Relaxed structures from a DFT study of the (112)[1-10] symmetric tilt grain boundary in C11b MoSi2

They can include metastable forms and reference structures, such as a clean host or a free molecule. Learned potentials proposed many of the starting structures, and made any amorphous part.

One form of the boundary (MoSi2), relaxed in r2SCAN:
{"group": "Pmmn", "origin": 2, "cell": {"a": 4.528, "b": 28.2, "c": 4.517}, "sites": [["Mo", "2b", 0.25, 0.75, 0.1142], ["Mo", "4e", 0.25, 0.0341, 0.1249], ["Mo", "4e", 0.25, 0.172, 0.6255], ["Mo", "4e", 0.25, 0.605, 0.6242], ["Si", "4e", 0.25, 0.0818, 0.6235], ["Si", "4e", 0.25, 0.1239, 0.1245], ["Si", "4e", 0.25, 0.2099, 0.1114], ["Si", "4e", 0.25, 0.5123, 0.6271], ["Si", "4e", 0.25, 0.5581, 0.1219], ["Si", "4e", 0.25, 0.6526, 0.1236], ["Si", "4e", 0.25, 0.7024, 0.6052]]}

One form of the boundary (28 Mo and 56 Si atoms), relaxed in r2SCAN:
84
Lattice="4.528 4.5174 0 -4.528 4.5174 0 0 0 28.0522" pbc="T T T"
Si -3.397 3.942 0.642
Si 1.132 3.941 0.637
Mo -1.132 2.826 1.251
Mo -1.132 7.338 1.276
Si 1.134 1.714 1.927
Si 1.13 6.232 1.94
Si -1.132 5.092 2.603
Si 3.396 5.055 2.554
Mo -3.402 3.961 3.254
Mo 1.138 3.96 3.254
Si -1.132 2.839 3.771
Si -1.132 7.351 3.913
Si 1.16 1.699 4.591
Si 1.104 6.217 4.594
Mo -1.132 5.06 5.149
Mo 3.396 5.134 5.104
Si -3.411 3.946 5.904
Si 1.147 3.945 5.902
Si -1.132 2.791 6.173
Mo 0.965 1.625 7.306
Si 3.394 4.266 7.306
Mo 1.299 6.142 7.306
Si -1.132 6.405 7.306
Si -1.132 2.791 8.439
Si -3.411 3.946 8.708
Si 1.147 3.945 8.709
Mo -1.132 5.06 9.463
Mo 3.396 5.134 9.508
Si 1.16 1.699 10.021
Si 1.104 6.217 10.018
Si -1.132 7.351 10.699
Si -1.132 2.839 10.84
Mo -3.402 3.961 11.358
Mo 1.138 3.96 11.358
Si -1.132 5.092 12.009
Si 3.396 5.055 12.058
Si 1.134 1.714 12.685
Si 1.13 6.232 12.672
Mo -1.132 7.338 13.336
Mo -1.132 2.826 13.361
Si -3.397 3.942 13.969
Si 1.132 3.941 13.974
Si -1.132 5.093 14.664
Si 3.397 5.093 14.669
Mo 1.132 1.697 15.302
Mo 1.132 6.209 15.277
Si -1.13 2.803 15.966
Si -1.134 7.32 15.953
Si 1.132 3.943 16.629
Si -3.396 3.98 16.58
Mo -1.138 5.075 17.28
Mo 3.402 5.074 17.28
Si 1.132 6.196 17.797
Si 1.132 1.683 17.939
Si -1.104 2.818 18.62
Si -1.16 7.336 18.617
Mo -3.396 3.901 19.13
Mo 1.132 3.975 19.175
Si -1.147 5.09 19.929
Si 3.411 5.089 19.93
Si 1.132 6.244 20.199
Si 1.132 2.63 21.332
Mo -1.299 2.893 21.332
Si -3.394 4.768 21.332
Mo -0.965 7.41 21.332
Si 1.132 6.244 22.465
Si -1.147 5.09 22.736
Si 3.411 5.089 22.734
Mo -3.396 3.901 23.534
Mo 1.132 3.975 23.489
Si -1.104 2.818 24.044
Si -1.16 7.336 24.047
Si 1.132 1.683 24.725
Si 1.132 6.196 24.867
Mo -1.138 5.075 25.384
Mo 3.402 5.074 25.384
Si 1.132 3.943 26.035
Si -3.396 3.98 26.084
Si -1.13 2.803 26.698
Si -1.134 7.32 26.711
Mo 1.132 1.697 27.362
Mo 1.132 6.209 27.387
Si -1.132 5.093 28
Si 3.397 5.093 27.996

One form of the boundary (28 Mo and 56 Si atoms), relaxed in r2SCAN:
84
Lattice="4.528 4.5174 0 -4.528 4.5174 0 0 0 28.0515" pbc="T T T"
Si 1.134 1.715 0.635
Si 1.13 6.232 0.648
Si -1.132 5.092 1.311
Si 3.396 5.055 1.262
Mo -3.403 3.961 1.962
Mo 1.138 3.96 1.962
Si -1.132 2.839 2.479
Si -1.132 7.352 2.621
Si 1.16 1.7 3.299
Si 1.104 6.217 3.302
Mo 3.396 5.135 3.811
Mo -1.132 5.061 3.856
Si -3.411 3.946 4.611
Si 1.147 3.946 4.61
Si -1.132 2.792 4.88
Mo 0.966 1.626 6.014
Si 3.395 4.267 6.014
Mo 1.299 6.143 6.014
Si -1.132 6.406 6.014
Si -1.132 2.792 7.147
Si -3.411 3.946 7.416
Si 1.147 3.946 7.417
Mo -1.132 5.061 8.171
Mo 3.396 5.135 8.216
Si 1.16 1.7 8.728
Si 1.104 6.217 8.726
Si -1.132 7.352 9.406
Si -1.132 2.839 9.548
Mo -3.403 3.961 10.065
Mo 1.138 3.96 10.065
Si -1.132 5.092 10.717
Si 3.396 5.055 10.765
Si 1.134 1.715 11.392
Si 1.13 6.232 11.379
Mo -1.132 7.338 12.044
Mo -1.132 2.826 12.069
Si -3.397 3.942 12.677
Si 1.132 3.941 12.682
Si -1.132 5.093 13.371
Si 3.397 5.093 13.376
Mo 1.132 1.697 14.009
Mo 1.132 6.209 13.984
Si -1.13 2.803 14.674
Si -1.134 7.32 14.661
Si 1.132 3.942 15.336
Si -3.396 3.98 15.288
Mo -1.138 5.074 15.988
Mo 3.403 5.074 15.988
Si 1.132 6.195 16.505
Si 1.132 1.683 16.647
Si -1.104 2.818 17.327
Si -1.16 7.335 17.325
Mo -3.396 3.9 17.837
Mo 1.132 3.974 17.882
Si -1.147 5.089 18.636
Si 3.411 5.089 18.637
Si 1.132 6.243 18.906
Si 1.132 2.629 20.039
Mo -1.299 2.892 20.039
Si -3.395 4.768 20.039
Mo -0.966 7.409 20.039
Si 1.132 6.243 21.173
Si -1.147 5.089 21.443
Si 3.411 5.089 21.442
Mo -3.396 3.9 22.242
Mo 1.132 3.974 22.197
Si -1.104 2.818 22.751
Si -1.16 7.335 22.754
Si 1.132 1.683 23.432
Si 1.132 6.195 23.574
Mo -1.138 5.074 24.091
Mo 3.403 5.074 24.091
Si 1.132 3.942 24.742
Si -3.396 3.98 24.791
Si -1.13 2.803 25.405
Si -1.134 7.32 25.418
Mo 1.132 1.697 26.07
Mo 1.132 6.209 26.094
Si -1.132 5.093 26.708
Si 3.397 5.093 26.703
Si -3.397 3.942 27.402
Si 1.132 3.941 27.397
Mo -1.132 2.826 28.01
Mo -1.132 7.338 28.035

One form of the boundary (42 Mo and 84 Si atoms), relaxed in r2SCAN:
126
Lattice="4.528 4.5174 0 -4.528 9.0347 0 0 0 28.0239" pbc="T T T"
Si -1.126 3.937 0.676
Si 3.397 3.938 0.665
Si -1.138 8.467 0.692
Mo 1.135 2.817 1.312
Mo -3.4 7.345 1.317
Mo 1.134 7.342 1.284
Si -1.136 6.237 1.975
Si 3.404 6.225 1.954
Si -1.135 10.752 1.981
Si 1.138 5.053 2.576
Si 1.13 9.608 2.594
Si -3.397 9.585 2.653
Mo -1.115 3.962 3.28
Mo 3.388 3.962 3.29
Mo -1.139 8.484 3.297
Si 1.136 7.357 3.797
Si 1.139 2.825 3.94
Si -3.403 7.376 3.998
Si -1.148 6.224 4.604
Si 3.422 6.223 4.604
Si -1.125 10.713 4.652
Mo 1.137 5.142 5.123
Mo 1.149 9.545 5.125
Mo -3.414 9.611 5.247
Si 3.361 3.902 5.848
Si -1.072 3.942 5.93
Si -1.181 8.467 5.984
Si 1.149 7.329 6.189
Si 1.064 2.037 7.337
Si 1.257 4.362 7.337
Mo -0.883 6.154 7.337
Mo 3.214 6.167 7.337
Si -3.687 8.247 7.337
Si 1.286 10.405 7.337
Mo -1.072 10.702 7.337
Si 1.149 7.329 8.485
Si -1.072 3.942 8.743
Si -1.181 8.467 8.689
Si 3.361 3.902 8.826
Mo -3.414 9.611 9.426
Mo 1.149 9.545 9.549
Mo 1.137 5.142 9.55
Si -1.125 10.713 10.022
Si -1.148 6.224 10.07
Si 3.422 6.223 10.069
Si 1.139 2.825 10.733
Si -3.403 7.376 10.675
Si 1.136 7.357 10.876
Mo -1.115 3.962 11.393
Mo 3.388 3.962 11.384
Mo -1.139 8.484 11.377
Si -3.397 9.585 12.02
Si 1.138 5.053 12.098
Si 1.13 9.608 12.08
Si -1.136 6.237 12.698
Si 3.404 6.225 12.72
Si -1.135 10.752 12.693
Mo 1.135 2.817 13.362
Mo -3.4 7.345 13.357
Mo 1.134 7.342 13.39
Si -1.126 3.937 13.998
Si 3.397 3.938 14.009
Si -1.138 8.467 13.982
Si 1.138 5.085 14.704
Si -3.397 9.614 14.677
Si 1.126 9.615 14.688
Mo -1.134 6.21 15.296
Mo 3.4 6.207 15.329
Mo -1.135 10.735 15.324
Si 1.135 2.8 15.993
Si -3.404 7.327 15.966
Si 1.136 7.315 15.987
Si -1.13 3.944 16.606
Si -1.138 8.499 16.588
Si 3.397 3.967 16.665
Mo 1.139 5.068 17.308
Mo -3.388 9.59 17.302
Mo 1.115 9.59 17.292
Si -1.136 6.195 17.809
Si 3.403 6.176 18.01
Si -1.139 10.727 17.952
Si -3.422 7.329 18.616
Si 1.148 7.328 18.616
Si 1.125 2.839 18.664
Mo -1.149 4.007 19.137
Mo -1.137 8.41 19.135
Mo 3.414 3.941 19.259
Si -3.361 9.65 19.859
Si 1.072 9.61 19.942
Si 1.181 5.085 19.996
Si -1.149 6.223 20.201
Mo 1.072 2.85 21.349
Si -1.286 3.147 21.349
Si 3.687 5.305 21.349
Mo -3.214 7.385 21.349
Mo 0.883 7.398 21.349
Si -1.257 9.19 21.349
Si -1.064 11.515 21.349
Si -1.149 6.223 22.497
Si 1.181 5.085 22.701
Si -3.361 9.65 22.838
Si 1.072 9.61 22.755
Mo 3.414 3.941 23.438
Mo -1.149 4.007 23.561
Mo -1.137 8.41 23.562
Si 1.125 2.839 24.034
Si -3.422 7.329 24.081
Si 1.148 7.328 24.082
Si 3.403 6.176 24.687
Si -1.139 10.727 24.745
Si -1.136 6.195 24.888
Mo 1.139 5.068 25.389
Mo -3.388 9.59 25.396
Mo 1.115 9.59 25.405
Si 3.397 3.967 26.032
Si -1.13 3.944 26.092
Si -1.138 8.499 26.11
Si 1.135 2.8 26.705
Si -3.404 7.327 26.732
Si 1.136 7.315 26.71
Mo -1.134 6.21 27.402
Mo 3.4 6.207 27.369
Mo -1.135 10.735 27.373
Si 1.138 5.085 27.993
Si -3.397 9.614 28.021
Si 1.126 9.615 28.01

One form of the boundary (MoSi2), relaxed in r2SCAN:
{"group": "P2_12_12_1", "cell": {"a": 4.517, "b": 4.528, "c": 31.866}, "sites": [["Mo", "4a", 0.1243, 0.8575, 0.3421], ["Mo", "4a", 0.1251, 0.6423, 0.7807], ["Mo", "4a", 0.1259, 0.8569, 0.0964], ["Mo", "4a", 0.1297, 0.6409, 0.5364], ["Si", "4a", 0.1213, 0.6423, 0.6989], ["Si", "4a", 0.1224, 0.8576, 0.1782], ["Si", "4a", 0.1231, 0.857, 0.4263], ["Si", "4a", 0.1255, 0.641, 0.6162], ["Si", "4a", 0.1259, 0.6341, 0.9437], ["Si", "4a", 0.1273, 0.8577, 0.2607], ["Si", "4a", 0.1296, 0.6428, 0.8622], ["Si", "4a", 0.1489, 0.864, 0.0171]]}

One form of the boundary (42 Mo and 84 Si atoms), relaxed in r2SCAN:
126
Lattice="4.528 4.5174 0 -4.528 9.0347 0 0 0 28.1001" pbc="T T T"
Si -1.133 6.202 0.666
Si 3.399 6.198 0.663
Si -1.134 10.72 0.667
Mo 1.136 5.083 1.276
Mo -3.397 9.597 1.303
Mo 1.129 9.601 1.28
Si -1.132 3.969 1.951
Si 3.399 3.97 1.955
Si -1.136 8.49 1.969
Si 1.131 2.791 2.593
Si 1.133 7.338 2.617
Si -3.398 7.352 2.628
Mo -1.131 6.218 3.272
Mo 3.403 6.215 3.282
Mo -1.14 10.736 3.284
Si 1.141 5.082 3.789
Si 1.125 9.613 3.812
Si -3.4 9.608 3.958
Si -1.137 3.962 4.59
Si 3.42 3.969 4.634
Si -1.153 8.468 4.632
Mo 1.145 7.339 5.146
Mo 1.121 2.878 5.154
Mo -3.399 7.307 5.175
Si -1.111 10.72 5.913
Si 3.4 6.237 5.975
Si -1.103 6.28 5.988
Si 1.101 5.055 6.211
Si 1.191 9.525 6.214
Si 1.28 1.919 7.344
Mo 3.201 3.892 7.344
Mo -1.092 3.976 7.344
Mo -0.992 8.445 7.344
Si -3.429 8.593 7.344
Si 1.101 5.055 8.477
Si 1.191 9.525 8.474
Si 3.4 6.237 8.713
Si -1.103 6.28 8.7
Si -1.111 10.72 8.775
Mo 1.121 2.878 9.534
Mo -3.399 7.307 9.513
Mo 1.145 7.339 9.542
Si -1.137 3.962 10.098
Si 3.42 3.969 10.054
Si -1.153 8.468 10.056
Si -3.4 9.608 10.73
Si 1.141 5.082 10.899
Si 1.125 9.613 10.876
Mo -1.131 6.218 11.416
Mo 3.403 6.215 11.406
Mo -1.14 10.736 11.404
Si 1.131 2.791 12.095
Si 1.133 7.338 12.071
Si -3.398 7.352 12.06
Si -1.132 3.969 12.737
Si 3.399 3.97 12.733
Si -1.136 8.49 12.719
Mo 1.136 5.083 13.412
Mo -3.397 9.597 13.385
Mo 1.129 9.601 13.409
Si -1.133 6.202 14.022
Si 3.399 6.198 14.025
Si -1.134 10.72 14.021
Si 1.134 2.833 14.717
Si 1.133 7.35 14.716
Si -3.399 7.354 14.713
Mo -1.129 3.951 15.33
Mo -1.136 8.469 15.326
Mo 3.397 3.955 15.353
Si 1.136 5.062 16.019
Si -3.399 9.583 16.006
Si 1.132 9.583 16.001
Si -1.131 10.761 16.643
Si -1.133 6.214 16.667
Si 3.398 6.2 16.678
Mo 1.14 2.816 17.334
Mo -3.403 7.337 17.332
Mo 1.131 7.334 17.322
Si -1.141 8.471 17.84
Si -1.125 3.94 17.862
Si 3.4 3.945 18.008
Si 1.137 9.59 18.64
Si 1.153 5.084 18.682
Si -3.42 9.583 18.684
Mo -1.145 6.214 19.196
Mo 3.399 6.245 19.225
Mo -1.121 10.675 19.204
Si 1.111 2.832 19.963
Si -3.4 7.315 20.025
Si 1.103 7.273 20.038
Si -1.191 4.027 20.264
Si -1.101 8.497 20.261
Si 3.429 4.959 21.394
Mo 0.992 5.107 21.394
Mo 1.092 9.576 21.394
Mo -3.201 9.66 21.394
Si -1.28 11.634 21.394
Si -1.191 4.027 22.524
Si -1.101 8.497 22.527
Si 1.103 7.273 22.75
Si 1.111 2.832 22.826
Si -3.4 7.315 22.763
Mo -1.145 6.214 23.592
Mo 3.399 6.245 23.563
Mo -1.121 10.675 23.584
Si 1.153 5.084 24.106
Si -3.42 9.583 24.104
Si 1.137 9.59 24.148
Si 3.4 3.945 24.781
Si -1.125 3.94 24.926
Si -1.141 8.471 24.949
Mo 1.14 2.816 25.454
Mo -3.403 7.337 25.456
Mo 1.131 7.334 25.466
Si -1.133 6.214 26.121
Si 3.398 6.2 26.11
Si -1.131 10.761 26.145
Si 1.136 5.062 26.77
Si -3.399 9.583 26.783
Si 1.132 9.583 26.787
Mo 3.397 3.955 27.435
Mo -1.129 3.951 27.459
Mo -1.136 8.469 27.462
Si 1.134 2.833 28.071
Si 1.133 7.35 28.072
Si -3.399 7.354 28.075

The boundary's supercell (56 Mo and 112 Si atoms), relaxed in r2SCAN:
168
Lattice="9.056 0 0 4.528 9.0347 0 0 0 28.2001" pbc="T T T"
Si 3.397 1.685 0.038
Si 7.924 1.685 0.038
Si 3.397 6.202 0.038
Si 7.925 6.202 0.038
Mo 1.132 0.566 0.653
Mo 5.66 0.566 0.653
Mo 5.661 5.083 0.653
Mo 10.189 5.083 0.653
Si 3.396 3.968 1.328
Si 7.924 3.968 1.328
Si 7.924 8.485 1.328
Si 12.452 8.485 1.328
Si 5.66 2.818 1.998
Si 10.188 2.818 1.998
Si 5.66 7.335 1.998
Si 10.188 7.335 1.998
Mo 3.396 1.699 2.651
Mo 7.924 1.699 2.651
Mo 3.396 6.216 2.651
Mo 7.924 6.216 2.651
Si 1.132 0.564 3.184
Si 5.66 0.564 3.184
Si 5.66 5.082 3.184
Si 10.188 5.082 3.184
Si 3.396 3.96 3.994
Si 7.924 3.96 3.994
Si 7.924 8.478 3.994
Si 12.452 8.478 3.994
Mo 5.66 2.828 4.541
Mo 10.188 2.828 4.541
Mo 5.66 7.345 4.541
Mo 10.188 7.345 4.541
Si 3.396 1.785 5.396
Si 7.924 1.785 5.396
Si 3.396 6.302 5.396
Si 7.924 6.302 5.396
Si 1.132 0.504 5.611
Si 5.659 0.504 5.61
Si 5.66 5.022 5.61
Si 10.187 5.022 5.611
Mo 3.395 4.003 6.741
Mo 7.924 4.003 6.741
Mo 7.923 8.52 6.741
Mo 12.451 8.52 6.74
Si 1.131 0.503 7.871
Si 5.659 0.503 7.871
Si 5.659 5.02 7.871
Si 10.187 5.02 7.871
Si 3.395 1.784 8.086
Si 7.923 1.784 8.086
Si 3.395 6.301 8.085
Si 7.923 6.301 8.086
Mo 5.659 2.826 8.941
Mo 10.187 2.826 8.941
Mo 5.659 7.343 8.941
Mo 10.187 7.343 8.941
Si 3.395 3.959 9.488
Si 7.923 3.959 9.488
Si 7.923 8.476 9.488
Si 12.451 8.476 9.488
Si 1.131 0.562 10.298
Si 5.659 0.562 10.298
Si 5.659 5.08 10.297
Si 10.187 5.08 10.298
Mo 3.395 1.697 10.83
Mo 7.923 1.697 10.83
Mo 3.395 6.214 10.831
Mo 7.923 6.214 10.83
Si 5.659 2.815 11.484
Si 10.187 2.815 11.484
Si 5.659 7.333 11.484
Si 10.187 7.333 11.483
Si 3.395 3.966 12.153
Si 7.923 3.966 12.154
Si 7.923 8.484 12.153
Si 12.451 8.483 12.154
Mo 1.131 0.564 12.829
Mo 5.659 0.563 12.828
Mo 5.659 5.081 12.828
Mo 10.187 5.081 12.829
Si 3.396 1.683 13.444
Si 7.924 1.683 13.443
Si 3.395 6.2 13.443
Si 7.923 6.2 13.443
Si 5.659 2.832 14.138
Si 10.187 2.832 14.138
Si 5.66 7.35 14.138
Si 10.187 7.35 14.138
Mo 3.395 3.952 14.753
Mo 7.923 3.952 14.753
Mo 7.924 8.469 14.753
Mo 12.452 8.469 14.754
Si 1.132 0.549 15.428
Si 5.66 0.549 15.428
Si 5.66 5.067 15.428
Si 10.188 5.067 15.428
Si 3.396 1.7 16.098
Si 7.924 1.7 16.098
Si 3.396 6.217 16.098
Si 7.924 6.217 16.098
Mo 5.66 2.819 16.752
Mo 10.188 2.819 16.752
Mo 5.66 7.336 16.751
Mo 10.188 7.336 16.751
Si 3.396 3.953 17.284
Si 7.924 3.953 17.284
Si 7.924 8.47 17.284
Si 12.452 8.47 17.284
Si 1.132 0.557 18.094
Si 5.66 0.557 18.094
Si 5.66 5.075 18.094
Si 10.188 5.074 18.094
Mo 3.396 1.69 18.641
Mo 7.924 1.69 18.641
Mo 3.396 6.207 18.641
Mo 7.924 6.207 18.641
Si 5.66 2.732 19.496
Si 10.188 2.733 19.496
Si 5.66 7.25 19.496
Si 10.188 7.25 19.496
Si 3.397 4.013 19.711
Si 7.924 4.013 19.711
Si 7.925 8.531 19.711
Si 12.452 8.53 19.711
Mo 1.133 0.515 20.84
Mo 5.661 0.515 20.841
Mo 5.66 5.032 20.841
Mo 10.189 5.032 20.841
Si 3.397 4.015 21.971
Si 7.925 4.015 21.971
Si 7.925 8.532 21.971
Si 12.453 8.532 21.971
Si 5.661 2.734 22.186
Si 10.189 2.733 22.185
Si 5.661 7.251 22.186
Si 10.189 7.251 22.186
Mo 3.397 1.691 23.041
Mo 7.925 1.691 23.041
Mo 3.397 6.209 23.041
Mo 7.925 6.209 23.041
Si 1.133 0.559 23.588
Si 5.661 0.559 23.588
Si 5.661 5.076 23.588
Si 10.189 5.076 23.588
Si 3.397 3.955 24.398
Si 7.925 3.955 24.398
Si 7.925 8.473 24.398
Si 12.453 8.472 24.398
Mo 5.661 2.821 24.93
Mo 10.189 2.82 24.931
Mo 5.661 7.338 24.93
Mo 10.189 7.338 24.93
Si 3.397 1.702 25.583
Si 7.925 1.702 25.584
Si 3.397 6.219 25.584
Si 7.925 6.219 25.584
Si 1.133 0.551 26.254
Si 5.661 0.551 26.253
Si 5.661 5.069 26.254
Si 10.189 5.069 26.254
Mo 3.397 3.954 26.929
Mo 7.925 3.954 26.929
Mo 7.925 8.471 26.928
Mo 12.452 8.471 26.929
Si 5.661 2.835 27.544
Si 10.189 2.835 27.544
Si 5.66 7.352 27.543
Si 10.188 7.352 27.544

The cleaved cell (14 Mo and 28 Si atoms), relaxed in r2SCAN:
42
Lattice="4.528 0 0 0 4.5174 0 0 0 41.2001" pbc="T T F"
Si 3.395 2.139 6.966
Mo 1.131 2.804 7.754
Si 3.395 3.99 8.403
Si 1.131 0.594 8.891
Mo 3.395 1.729 9.655
Si 1.131 2.843 10.271
Si 3.395 3.989 10.938
Mo 1.131 0.599 11.595
Si 3.395 1.722 12.23
Si 1.131 2.865 12.914
Mo 3.395 3.995 13.538
Si 1.131 0.596 14.195
Si 3.395 1.742 14.878
Mo 1.131 2.866 15.528
Si 3.395 4 16.064
Si 1.131 0.604 16.867
Mo 3.395 1.737 17.421
Si 1.131 2.78 18.275
Si 3.395 4.061 18.489
Mo 1.131 0.563 19.621
Si 3.395 4.065 20.75
Si 1.131 2.782 20.965
Mo 3.395 1.741 21.821
Si 1.131 0.609 22.37
Si 3.395 4.006 23.177
Mo 1.131 2.871 23.712
Si 3.395 1.751 24.362
Si 1.131 0.603 25.04
Mo 3.395 4.005 25.707
Si 1.131 2.882 26.326
Si 3.395 1.735 27.011
Mo 1.131 0.615 27.644
Si 3.395 4.008 28.305
Si 1.131 2.86 28.967
Mo 3.395 1.739 29.607
Si 1.131 0.612 30.254
Si 3.395 3.985 30.934
Mo 1.131 2.87 31.542
Si 3.395 1.737 32.311
Si 1.131 0.614 32.793
Mo 3.395 3.948 33.447
Si 1.131 3.284 34.234
